Relaxed structures: amorphous SiO2/HfO2 with an oxide layer of 75% B and 25% Ta

Each slab has the added oxide between SiO2 below and HfO2 above. Learned potentials melted, quenched and relaxed it. DFT then relaxed only its middle, for up to 12 steps.

A slab (B6Hf24O110Si24Ta2), relaxed in r2SCAN:
166
Lattice="10.5 0 0 0 10.5 0 0 0 29" pbc="T T F"
O 3.533 9.895 5.25
O 1.272 0.677 5.339
O 3.287 2.171 5.306
O 3.229 7.18 5.599
O 9.991 2.781 5.693
O 2.45 4.68 5.816
Si 2.821 0.724 5.853
O 9.232 0.253 6.042
O 5.011 3.895 5.993
Si 0.002 1.269 6.1
O 7.404 2.807 6.149
Si 3.462 3.5 6.212
Si 3.416 8.642 6.28
Si 2.376 6.126 6.511
Si 8.826 3.444 6.62
O 8.62 5.064 6.719
O 0.836 6.633 6.673
Si 6.089 3.212 6.997
O 1.993 8.897 7.076
O 4.726 8.61 7.213
O 7.237 9.408 7.167
Si 8.752 9.887 7.341
O 6.768 6.92 7.413
O 3.221 0.674 7.459
O 9.786 8.64 7.514
Si 0.744 7.982 7.603
O 0.48 1.343 7.659
O 5.498 1.942 7.819
O 3.233 3.182 7.812
Si 7.53 5.58 7.835
Si 6.188 8.374 7.831
O 6.457 4.384 8.048
O 3.021 6.167 8.025
O 9.069 2.975 8.162
Si 3.953 1.817 8.361
O 8.807 0.345 8.661
Si 9.789 1.639 8.72
O 1.024 7.477 9.129
O 8.386 5.959 9.161
Si 2.465 6.779 9.44
O 6.005 8.442 9.452
O 3.997 1.631 9.94
O 3.413 8.02 9.853
O 10.436 1.81 10.156
O 2.334 5.62 10.559
Si 8.521 6.575 10.626
Si 4.789 8.484 10.55
O 9.073 8.124 10.691
O 4.759 9.982 11.146
Si 4.872 1.083 11.204
O 6.439 1.619 11.187
O 7.125 6.459 11.384
O 9.541 5.683 11.515
Si 10.39 2.385 11.649
O 0.761 3.722 11.656
O 4.881 7.477 11.808
B 9.723 8.603 11.8
O 10.308 9.833 11.795
Si 1.856 4.88 11.928
O 8.818 2.583 12.036
Si 7.453 1.831 12.447
O 4.282 1.72 12.546
Si 6.022 6.596 12.528
O 0.577 1.35 12.702
O 3.047 4.233 12.751
B 0.511 10.492 12.777
O 1.192 5.988 12.922
Si 10.109 6.253 12.918
O 9.8 7.838 12.947
O 5.583 5.155 13.04
O 7.773 0.33 13.059
Hf 4.669 3.451 13.434
O 6.712 2.683 13.656
O 6.531 7.483 13.795
O 1.134 9.833 13.798
O 9.436 5.537 14.216
Si 7.884 0.209 14.663
O 3.53 9.875 15.007
B 6.453 7.358 15.14
O 8.591 1.528 15.247
O 8.482 9.323 15.156
Si 1.886 9.913 15.216
O 6.331 0.451 15.3
O 4.678 3.154 15.403
Hf 6.989 2.515 15.848
O 7.049 6.342 15.809
O 5.734 8.337 15.823
O 1.586 0.742 16.092
Ta 9.114 5.755 16.057
O 9.533 7.573 16.189
O 1.557 8.641 16.17
Ta 4.929 9.957 16.244
B 9.032 8.842 16.32
O 7.934 4.145 16.399
B 4.346 2.767 16.735
O 4.234 1.332 16.91
O 0.184 5.074 16.856
O 3.152 3.228 17.545
O 5.51 3.297 17.517
O 9.055 9.528 17.478
O 5.007 6.335 17.587
O 7.449 1.708 17.724
Hf 6.506 5.194 17.728
O 3.631 9.559 17.776
Hf 2.177 1.193 17.917
O 8.285 6.131 17.976
O 6.135 10.197 17.971
Hf 1.894 8.32 18.088
Hf 1.641 4.564 18.197
O 2.489 6.379 18.165
B 6.581 0.957 18.415
O 0.738 2.551 18.439
O 1.064 10.186 18.761
O 0.227 7.781 19.04
Hf 9.646 9.672 19.349
Hf 4.267 6.449 19.416
Hf 4.579 3.011 19.482
Hf 4.763 9.694 19.547
O 5.904 1.316 19.581
Hf 9.567 2.937 19.553
O 0.292 4.776 19.621
O 5.648 4.795 19.574
Hf 9.419 6.368 19.555
O 5.585 7.993 19.678
O 3.268 1.275 19.762
O 8.901 1.062 19.91
O 3.1 4.491 19.899
O 3.085 8.245 19.918
O 8.333 4.451 19.959
O 8.457 8.142 20.037
O 4.354 2.861 21.597
O 9.607 2.856 21.613
O 4.355 6.363 21.593
O 9.606 6.358 21.614
O 4.353 9.864 21.596
O 9.605 9.854 21.611
O 1.829 2.861 21.795
O 7.08 2.864 21.802
O 1.826 6.361 21.79
O 7.082 6.366 21.802
O 1.826 9.858 21.792
O 7.079 9.867 21.803
Hf 2.946 1.11 22.078
Hf 8.197 1.114 22.097
Hf 2.945 4.613 22.077
Hf 8.197 4.614 22.098
Hf 2.945 8.111 22.075
Hf 8.197 8.116 22.096
Hf 0.366 2.857 23.192
Hf 5.607 2.865 23.185
Hf 0.365 6.359 23.192
Hf 5.607 6.365 23.182
Hf 0.364 9.857 23.19
Hf 5.605 9.866 23.185
O 4.314 8.115 23.549
O 1.516 1.107 23.609
O 4.316 1.117 23.553
O 6.757 1.117 23.62
O 9.574 1.108 23.566
O 1.512 4.612 23.61
O 4.314 4.618 23.552
O 6.754 4.616 23.614
O 9.569 4.606 23.57
O 1.513 8.105 23.61
O 6.754 8.117 23.616
O 9.57 8.114 23.569

A slab (B6Hf24O110Si24Ta2), relaxed in r2SCAN:
166
Lattice="10.5 0 0 0 10.5 0 0 0 29" pbc="T T F"
O 6.418 1.572 5.33
O 4.098 6.416 5.332
O 6.151 4.342 5.356
O 1.29 6.825 5.376
O 8.534 3.008 5.503
O 9.166 7.465 5.476
O 7.341 9.453 5.637
O 0.769 2.7 5.902
Si 6.956 3.012 5.9
O 6.619 6.899 5.908
O 4.811 10.078 5.896
O 10.021 4.987 5.965
Si 5.498 5.743 5.964
Si 6.309 0.128 6.09
Si 10.364 6.546 6.106
Si 2.75 7.057 6.071
Si 7.791 7.989 6.19
Si 9.867 3.431 6.311
O 2.774 8.665 6.301
O 2.642 0.963 6.36
Si 3.431 10.082 6.724
Si 2.055 2.389 6.859
O 3.116 3.634 6.879
O 6.863 2.955 7.533
O 5.06 5.32 7.47
O 2.64 6.227 7.464
O 6.517 0.387 7.675
O 10.346 6.828 7.717
Si 3.524 4.917 7.823
O 8.091 8.083 7.798
O 9.66 3.035 7.886
O 3.594 10.123 8.331
O 1.585 2.335 8.417
Si 6.589 1.735 8.56
Si 9.029 7.041 8.637
O 8.13 5.674 8.811
Si 0.282 3.061 9.065
O 5.135 1.891 9.295
O 0.698 4.598 9.376
O 3.304 4.769 9.41
O 7.682 1.495 9.719
Si 3.182 9.412 9.704
O 1.587 9.122 9.84
O 9.759 7.725 9.941
O 3.996 8.04 10.003
Si 1.95 5.109 10.263
Si 7.688 5.46 10.406
O 10.332 2.469 10.5
O 1.62 6.632 10.629
Si 0.712 7.979 10.613
Si 4.581 1.329 10.723
O 6.307 4.679 10.774
O 3.811 10.421 10.78
O 7.522 7.01 10.927
O 3.317 2.258 11.13
O 8.792 4.51 11.104
Si 7.476 0.947 11.247
O 7.87 9.857 11.325
O 2.208 4.28 11.631
Si 4.408 7.805 11.56
O 5.912 1.188 11.658
Si 9.439 3.139 11.7
B 3.284 3.445 11.748
O 4.511 6.228 11.761
Si 7.341 8.381 11.827
O 5.752 8.573 11.958
O 8.401 1.953 12.138
Si 5.422 4.959 12.118
O 0.538 8.384 12.19
O 4.386 3.781 12.482
O 3.27 8.336 12.572
O 10.232 3.709 12.998
O 7.988 8.036 13.238
O 6.215 5.172 13.5
Ta 1.752 7.881 13.586
O 1.239 6.202 13.915
B 0.194 3.304 14.22
O 0.356 1.97 14.479
O 3.55 6.541 14.798
Si 7.811 7.639 14.789
O 8.68 6.297 15.061
O 1.485 8.942 15.13
Hf 5.301 5.706 15.191
O 0.42 4.204 15.278
O 6.314 7.373 15.333
B 9.883 1.657 15.423
O 8.849 2.597 15.524
O 8.347 8.956 15.562
Hf 2.116 5.438 15.741
Hf 8.604 4.536 15.916
O 10.034 0.6 16.222
O 4.021 4.406 16.258
O 6.665 4.587 16.449
B 1.477 8.44 16.435
O 1.55 7.107 16.611
B 7.965 9.467 16.748
O 6.722 9.933 17.071
O 1.425 9.273 17.536
O 1.802 4.86 17.741
O 9.277 5.007 17.728
O 4.107 1.815 17.832
Hf 5.268 3.691 17.846
O 8.91 9.357 17.785
O 6.51 2.021 17.922
O 4.224 9.342 17.923
O 1.345 2.01 17.968
Hf 0.09 0.317 18.113
Ta 5.371 0.314 18.236
O 9.36 2.088 18.279
Hf 0.3 3.645 18.445
O 4.768 5.802 18.387
B 5.362 6.809 19.109
O 6.721 7.097 19.116
O 6.893 4.034 19.306
Hf 2.793 8.995 19.331
Hf 2.798 5.458 19.429
Hf 2.786 1.95 19.453
Hf 7.846 2.146 19.464
Hf 8.242 5.549 19.458
O 1.947 7.211 19.502
O 1.682 0.172 19.623
O 6.801 0.167 19.617
Hf 8.076 9.003 19.569
O 4.165 3.669 19.709
O 9.425 0.066 19.93
O 4.253 0.377 19.94
O 1.615 3.742 19.95
O 9.211 7.305 19.927
O 9.407 3.897 20.012
O 4.482 7.457 19.951
O 3.037 2.03 21.585
O 8.287 2.03 21.588
O 3.037 5.532 21.585
O 8.287 5.531 21.588
O 3.038 9.03 21.585
O 8.288 9.028 21.587
O 0.315 2.027 21.788
O 5.566 2.029 21.783
O 0.315 5.527 21.786
O 5.566 5.528 21.782
O 0.316 9.028 21.785
O 5.566 9.03 21.782
Hf 4.455 0.28 22.07
Hf 9.705 0.275 22.072
Hf 4.454 3.78 22.068
Hf 9.703 3.776 22.073
Hf 4.453 7.279 22.068
Hf 9.703 7.277 22.073
Hf 1.791 2.027 23.172
Hf 7.04 2.028 23.173
Hf 1.791 5.526 23.173
Hf 7.04 5.528 23.173
Hf 1.792 9.026 23.172
Hf 7.039 9.028 23.172
O 3.088 0.279 23.542
O 8.337 0.278 23.545
O 3.086 3.779 23.541
O 8.336 3.78 23.546
O 3.087 7.279 23.544
O 8.336 7.279 23.547
O 0.646 0.276 23.598
O 5.895 0.28 23.595
O 0.645 3.777 23.601
O 5.895 3.78 23.596
O 0.647 7.277 23.597
O 5.896 7.279 23.594

A slab (B6Hf24O110Si24Ta2), relaxed in r2SCAN:
166
Lattice="10.5 0 0 0 10.5 0 0 0 29" pbc="T T F"
O 2.559 4.74 5.287
O 4.433 6.752 5.301
O 5.259 4.156 5.357
O 10.474 4.151 5.624
Si 4.066 5.213 5.735
O 2.59 8.597 5.734
O 5.955 1.586 5.842
O 5.133 9.379 5.797
O 7.864 3.404 6.035
O 10.284 9.016 6.012
Si 4.122 8.143 6.14
Si 6.244 3.152 6.221
Si 1.242 4.993 6.239
O 0.971 6.608 6.27
O 7.634 10.082 6.298
Si 1.165 8.214 6.442
Si 6.064 0.06 6.455
Si 9.262 3.897 6.699
Si 8.955 9.348 6.938
O 3.843 5.244 7.334
O 9.126 5.378 7.341
O 8.441 7.936 7.511
O 4.256 7.725 7.739
O 5.896 3.523 7.767
O 1.379 4.453 7.791
O 9.848 2.943 7.914
O 5.434 0.229 7.955
O 1.408 8.662 7.975
O 6.817 6.023 8.115
Si 8.358 6.497 8.191
O 9.446 10.3 8.152
Si 3.867 6.323 8.528
Si 6.134 4.733 8.829
Si 0.545 3.571 8.888
O 8.112 1.752 9.185
O 2.442 6.627 9.24
Si 8.612 0.232 9.412
Si 5.83 0.088 9.534
O 1.491 2.426 9.49
O 4.856 5.508 9.538
Si 1.574 7.996 9.454
O 7.271 9.84 9.555
O 8.636 6.414 9.743
O 6.938 3.982 10.062
O 0.105 7.876 10.126
O 0.165 4.437 10.239
O 4.804 9.621 10.292
O 5.956 1.491 10.422
Si 7.308 2.444 10.41
O 2.362 8.821 10.575
O 9.534 0.085 10.708
O 2.918 0.819 10.73
Si 9.327 7.265 10.901
Si 1.932 2.027 10.99
Si 3.437 9.869 11.104
O 8.202 8.186 11.598
O 8.361 2.24 11.672
Si 0.373 5.05 11.747
O 2.926 3.108 11.767
O 1.807 5.858 11.848
Si 9.577 1.124 11.943
O 0.614 1.693 11.873
O 9.787 6.216 12.03
O 3.645 9.841 12.708
O 3.896 7.304 12.82
O 0.209 4.028 12.96
Si 7.389 8.037 12.998
O 6.002 8.856 13.038
Si 2.619 6.398 13.124
O 9.285 0.399 13.333
O 6.999 6.483 13.327
Ta 3.88 3.478 13.371
O 5.65 3.872 13.472
Si 4.464 8.686 13.518
O 0.217 8.939 13.645
O 3.173 5.081 13.905
O 8.378 8.7 14.102
B 9.543 9.712 14.093
O 1.675 7.101 14.248
B 0.535 7.897 14.419
O 3.258 2.166 14.537
Hf 10.251 3.476 14.818
O 8.311 4.086 14.768
Ta 6.883 5.245 14.791
B 2.196 1.375 14.94
O 0.872 1.766 14.853
O 4.221 8.704 15.099
O 2.389 0.181 15.506
O 10.37 7.474 15.545
O 9.655 10.009 15.527
O 1.161 4.489 15.588
O 7.604 6.53 15.921
O 5.373 4.994 15.975
Hf 8.475 8.313 16.285
O 6.94 9.507 16.347
Hf 1.22 6.187 16.557
B 6.389 0.177 16.717
Hf 0.201 0.733 16.745
O 6.993 1.377 16.757
O 9.792 2.721 16.796
Hf 3.387 9.471 16.778
O 2.409 7.694 17.24
O 5.075 0.09 17.27
B 5.519 4.737 17.352
O 1.662 2.016 17.615
O 10.211 5.583 17.56
O 6.658 4.089 17.718
O 1.502 9.97 17.712
Hf 7.897 2.586 18.108
O 9.177 8.207 18.119
O 9.316 0.611 18.229
O 2.188 5.085 18.223
O 4.58 5.16 18.238
Hf 0.574 3.591 18.32
B 3.404 5.666 18.718
O 9.16 3.943 19.082
O 3.516 9.588 19.055
Hf 9.079 6.04 19.343
Hf 1.877 8.224 19.268
Hf 5.472 0.329 19.426
Hf 2.006 0.807 19.356
O 7.046 9.68 19.494
O 6.932 1.816 19.638
O 3.366 6.757 19.552
Hf 9.015 9.641 19.584
O 3.806 1.594 19.802
O 0.591 2.225 19.831
O 7.511 6.942 19.846
O 0.327 7.002 19.833
O 0.602 9.684 19.934
O 2.064 0.46 21.471
O 5.562 0.46 21.471
O 9.065 0.46 21.471
O 2.062 5.711 21.469
O 5.563 5.711 21.469
O 9.065 5.711 21.468
O 2.063 2.985 21.663
O 5.563 2.986 21.665
O 9.061 2.986 21.663
O 2.062 8.237 21.661
O 5.563 8.237 21.664
O 9.063 8.236 21.663
Hf 0.311 1.871 21.953
Hf 3.812 1.871 21.954
Hf 7.312 1.871 21.954
Hf 0.312 7.121 21.951
Hf 3.812 7.122 21.951
Hf 7.312 7.122 21.952
Hf 2.063 4.457 23.052
Hf 5.563 4.457 23.052
Hf 9.063 4.458 23.052
Hf 2.063 9.707 23.053
Hf 5.564 9.707 23.054
Hf 9.064 9.707 23.054
O 0.314 0.501 23.428
O 3.813 0.501 23.429
O 7.313 0.5 23.428
O 0.312 5.752 23.426
O 3.812 5.751 23.426
O 7.315 5.751 23.425
O 0.312 3.31 23.475
O 3.813 3.31 23.478
O 7.312 3.309 23.481
O 0.313 8.559 23.477
O 3.812 8.559 23.477
O 7.313 8.559 23.479

A slab (B6Hf24O110Si24Ta2), relaxed in r2SCAN:
166
Lattice="10.5 0 0 0 10.5 0 0 0 29" pbc="T T F"
O 8.712 0.802 5.427
O 0.924 1.578 5.541
O 3.571 0.845 5.594
O 3.072 6.178 5.582
O 9.361 3.34 5.669
O 2.744 3.464 5.682
O 6.132 10.405 5.825
O 8.337 8.736 5.868
Si 9.87 1.815 6.006
O 0.664 5.128 5.99
Si 2.43 1.911 6.111
O 8.807 6.131 6.078
O 4.128 8.732 6.052
Si 2.249 4.91 6.231
Si 7.721 10.218 6.17
Si 9.651 4.77 6.412
Si 4.583 10.281 6.351
Si 3.612 7.319 6.639
Si 8.448 7.494 6.908
O 4.711 6.505 7.517
O 9.931 1.533 7.61
O 7.008 7.413 7.602
O 2.352 7.602 7.648
O 2.51 1.845 7.738
O 7.852 10.403 7.783
O 2.392 4.998 7.856
O 4.439 0.126 7.954
O 9.295 4.494 7.985
O 9.434 7.773 8.186
O 7.606 2.42 8.279
O 6.715 4.896 8.367
Si 6.062 6.389 8.377
Si 8.604 1.15 8.463
Si 7.96 3.932 8.737
Si 2.115 6.365 8.687
Si 3.667 1.329 8.756
O 4.771 2.489 9.132
O 0.666 6.446 9.348
Si 10.412 7.867 9.452
O 0.988 9.106 9.605
O 5.905 7.091 9.814
O 3.112 6.591 9.932
O 2.901 0.534 9.967
O 8.811 0.688 9.958
O 8.267 3.963 10.339
O 2.706 3.193 10.475
Si 4.333 3.229 10.548
O 4.785 4.763 10.609
Si 1.722 10.149 10.638
O 9.564 7.871 10.8
O 0.295 4.026 11.097
O 0.539 0.6 11.23
Si 3.745 5.879 11.22
Si 5.835 7.722 11.28
Si 9.436 0.691 11.425
O 5.563 9.322 11.357
Si 9.28 3.735 11.587
Si 1.78 3.786 11.677
O 4.72 2.697 12.048
O 4.639 6.938 12.044
O 7.282 7.592 11.96
O 2.381 9.428 11.951
O 9.138 2.158 12.06
O 2.568 5.17 12.1
Si 8.74 8.26 12.106
O 6.129 0.881 12.25
O 8.803 9.903 12.233
B 5.934 10.035 12.46
B 5.32 1.789 12.844
O 8.976 4.783 12.779
O 1.706 2.75 12.881
O 9.297 7.421 13.376
Si 2.118 9.393 13.56
O 6.062 9.506 13.708
Si 8.78 5.945 13.886
O 0.778 10.229 13.894
O 2.321 7.851 14.021
O 5.094 1.718 14.228
Hf 0.913 1.701 14.319
O 7.276 5.889 14.427
O 3.215 10.312 14.456
O 9.764 2.636 14.577
O 4.585 6.263 14.807
O 9.763 5.786 15.215
O 2.538 2.38 15.388
Ta 2.987 6.871 15.545
Ta 3.871 1.186 15.599
Hf 6.546 9.811 15.581
O 8.181 0.285 15.773
O 7.102 3.06 15.989
Hf 6.194 6.219 16.03
O 2.019 5.375 16.058
Hf 8.85 2.095 16.192
O 6.789 8.075 16.238
O 0.445 1.224 16.384
B 9.373 6.083 16.464
B 5.957 3.307 16.611
O 2.058 8.254 16.558
O 4.929 10.294 16.826
O 4.939 2.381 16.898
O 8.155 5.942 17.023
B 1.173 0.512 17.247
O 5.623 4.498 17.211
O 4.342 6.985 17.163
O 2.563 0.587 17.415
O 10.031 3.594 17.386
O 10.302 6.537 17.46
Hf 1.192 4.719 17.778
O 0.468 10.086 18.007
O 8.362 1.607 18.234
Hf 1.145 8.1 18.244
O 2.604 3.51 18.398
Hf 4.046 10.321 18.715
Hf 4.447 3.383 18.806
O 2.119 6.321 18.763
O 7.374 9.714 18.761
O 7.056 7.351 18.959
B 6.657 8.616 19.006
Hf 8.735 6.326 19.096
Hf 3.986 6.905 19.1
Hf 9.147 3.213 19.194
O 2.811 8.763 19.183
Hf 9.237 10.419 19.154
O 7.802 4.65 19.352
O 5.288 8.729 19.446
O 4.822 1.495 19.523
O 9.985 8.396 19.54
O 10.42 4.936 19.584
O 4.849 5.149 19.636
O 10.317 1.542 19.754
O 3.822 3.269 21.281
O 9.076 3.287 21.281
O 3.827 6.758 21.287
O 9.079 6.787 21.279
O 3.821 10.281 21.29
O 9.073 10.276 21.289
O 1.099 3.28 21.483
O 6.351 3.278 21.469
O 1.106 6.781 21.48
O 6.352 6.774 21.47
O 1.1 10.278 21.495
O 6.346 10.279 21.485
Hf 5.23 1.53 21.771
Hf 10.487 1.53 21.773
Hf 5.231 5.025 21.765
Hf 10.486 5.033 21.766
Hf 5.238 8.524 21.768
Hf 10.486 8.528 21.778
Hf 2.57 3.276 22.87
Hf 7.815 3.282 22.861
Hf 2.57 6.772 22.872
Hf 7.82 6.778 22.861
Hf 2.571 10.276 22.879
Hf 7.818 10.28 22.869
O 3.861 1.529 23.247
O 9.106 1.536 23.235
O 3.86 5.016 23.241
O 9.107 5.037 23.232
O 3.862 8.52 23.235
O 9.11 8.529 23.245
O 1.42 1.531 23.303
O 6.668 1.535 23.294
O 1.417 5.03 23.299
O 6.665 5.029 23.291
O 1.422 8.522 23.309
O 6.671 8.526 23.293

A slab (B6Hf24O110Si24Ta2), relaxed in r2SCAN:
166
Lattice="10.5 0 0 0 10.5 0 0 0 29" pbc="T T F"
O 4.519 5.859 5.181
O 6.736 7.377 5.32
O 4.384 8.617 5.282
O 4.951 3.143 5.515
O 5.227 0.574 5.717
O 8.844 5.83 5.658
Si 5.155 7.275 5.704
O 8.979 3.137 5.857
O 2.621 10.382 5.97
O 0.638 4.596 6.114
Si 4.517 4.554 6.172
Si 4.161 9.939 6.189
Si 8.043 7.101 6.255
O 9.036 8.365 6.316
O 8.569 0.456 6.363
O 1.422 2.11 6.425
Si 9.541 4.578 6.373
Si 5.426 1.963 6.532
Si 8.461 1.982 6.879
O 3.075 4.313 6.865
Si 1.598 0.597 7.005
Si 1.624 3.633 6.979
O 6.899 2.22 7.098
Si 9.264 9.726 7.153
O 0.322 10.137 7.198
O 5.689 4.797 7.279
O 5.017 7.252 7.33
O 7.51 6.721 7.752
O 4.37 9.854 7.828
O 4.508 1.939 7.886
O 9.303 4.631 8.007
Si 6.006 6.187 8.051
O 9.339 2.092 8.26
O 2.257 0.732 8.484
O 1.1 3.578 8.532
O 8.564 9.489 8.62
Si 3.866 0.668 8.67
Si 10.008 3.449 8.892
O 5.931 6.169 9.668
Si 8.546 8.926 10.099
O 9.484 7.606 10.163
O 3.946 0.466 10.27
O 4.222 8.003 10.337
O 6.998 8.54 10.434
O 9.961 3.561 10.501
Si 5.784 7.493 10.603
O 9.229 10.023 11.088
O 0.576 5.841 11.312
O 1.384 0.102 11.489
Si 3.017 0.227 11.607
Si 10.095 7.1 11.569
Si 0.329 4.278 11.695
O 1.796 3.591 11.892
Si 3.914 7.912 11.953
Si 0.002 9.963 12.12
O 5.451 7.301 12.221
O 0.304 8.361 12.318
O 8.838 6.573 12.441
O 3.55 9.414 12.414
O 3.371 1.517 12.488
O 2.847 6.859 12.556
Si 2.995 3.02 12.849
O 4.399 3.856 12.979
O 9.875 4.246 13.03
O 9.964 0.228 13.434
O 7.327 4.851 13.612
Si 8.87 5.424 13.59
Si 2.684 6.36 14.086
O 2.343 2.923 14.342
Ta 5.617 4.551 14.344
O 1.626 5.156 14.335
O 4.17 5.851 14.617
B 10.045 0.785 14.695
O 9.396 6.16 14.92
B 1.674 3.94 14.962
O 2.38 7.499 15.147
O 0.805 0.732 15.278
O 9.014 1.397 15.318
O 5.774 3.074 15.377
O 6.057 10.202 15.485
O 5.635 7.78 15.618
B 5.293 9.16 15.823
O 6.403 5.566 16.025
B 6.666 6.929 16.063
O 1.155 3.563 16.162
O 3.588 1.541 16.325
O 8.823 3.609 16.416
Si 9.383 6.928 16.382
O 4.057 9.274 16.398
O 7.816 7.435 16.493
Hf 5.681 1.33 16.569
Ta 1.799 1.527 16.648
B 8.903 2.157 16.56
Hf 3.71 7.075 16.584
O 10.261 8.244 16.66
O 3.689 5.188 17.09
O 7.568 1.853 17.291
O 10.031 1.887 17.541
O 9.778 5.828 17.49
Hf 7.197 4.022 17.724
O 1.82 0.016 17.934
Hf 10.488 4.039 17.974
O 2.351 7.832 18.049
O 4.997 7.771 18.15
O 5.331 0.261 18.24
O 5.333 2.962 18.173
O 1.994 2.626 18.318
Hf 0.075 9.136 18.451
Hf 3.74 9.441 18.549
Hf 3.473 4.121 18.712
O 8.643 9.181 18.7
O 6.584 5.483 18.892
O 8.769 3.741 18.961
O 1.542 5.071 18.971
B 7.66 9.448 19.588
O 0.01 0.311 19.775
Hf 8.91 1.812 19.779
Hf 2.099 6.809 19.832
Hf 5.586 6.857 19.797
O 7.379 0.26 19.918
Hf 1.726 1.35 19.932
Hf 5.431 1.576 19.865
O 3.881 5.657 19.91
O 3.526 0.357 19.984
O 0.49 8.052 20.049
O 6.967 8.4 20.202
O 7.06 2.7 20.319
O 0.223 2.814 20.277
O 3.761 2.849 20.323
O 3.681 8.208 20.277
O 1.936 6.957 21.928
O 5.429 6.952 21.932
O 8.928 6.954 21.929
O 1.939 1.701 21.953
O 5.432 1.699 21.954
O 8.926 1.699 21.954
O 1.936 4.227 22.138
O 5.431 4.225 22.148
O 8.932 4.224 22.143
O 1.938 9.484 22.126
O 5.441 9.482 22.129
O 8.936 9.482 22.127
Hf 0.184 3.113 22.435
Hf 3.683 3.11 22.44
Hf 7.181 3.111 22.441
Hf 0.187 8.367 22.406
Hf 3.688 8.365 22.408
Hf 7.186 8.364 22.41
Hf 1.939 0.443 23.53
Hf 5.439 0.443 23.533
Hf 8.936 0.443 23.532
Hf 1.935 5.705 23.517
Hf 5.432 5.705 23.524
Hf 8.933 5.705 23.519
O 0.185 1.738 23.905
O 3.685 1.737 23.914
O 7.181 1.739 23.915
O 0.183 6.997 23.878
O 3.681 6.997 23.885
O 7.181 6.998 23.887
O 0.188 9.795 23.944
O 3.689 9.793 23.944
O 7.19 9.794 23.949
O 0.186 4.558 23.953
O 3.68 4.555 23.96
O 7.184 4.558 23.958
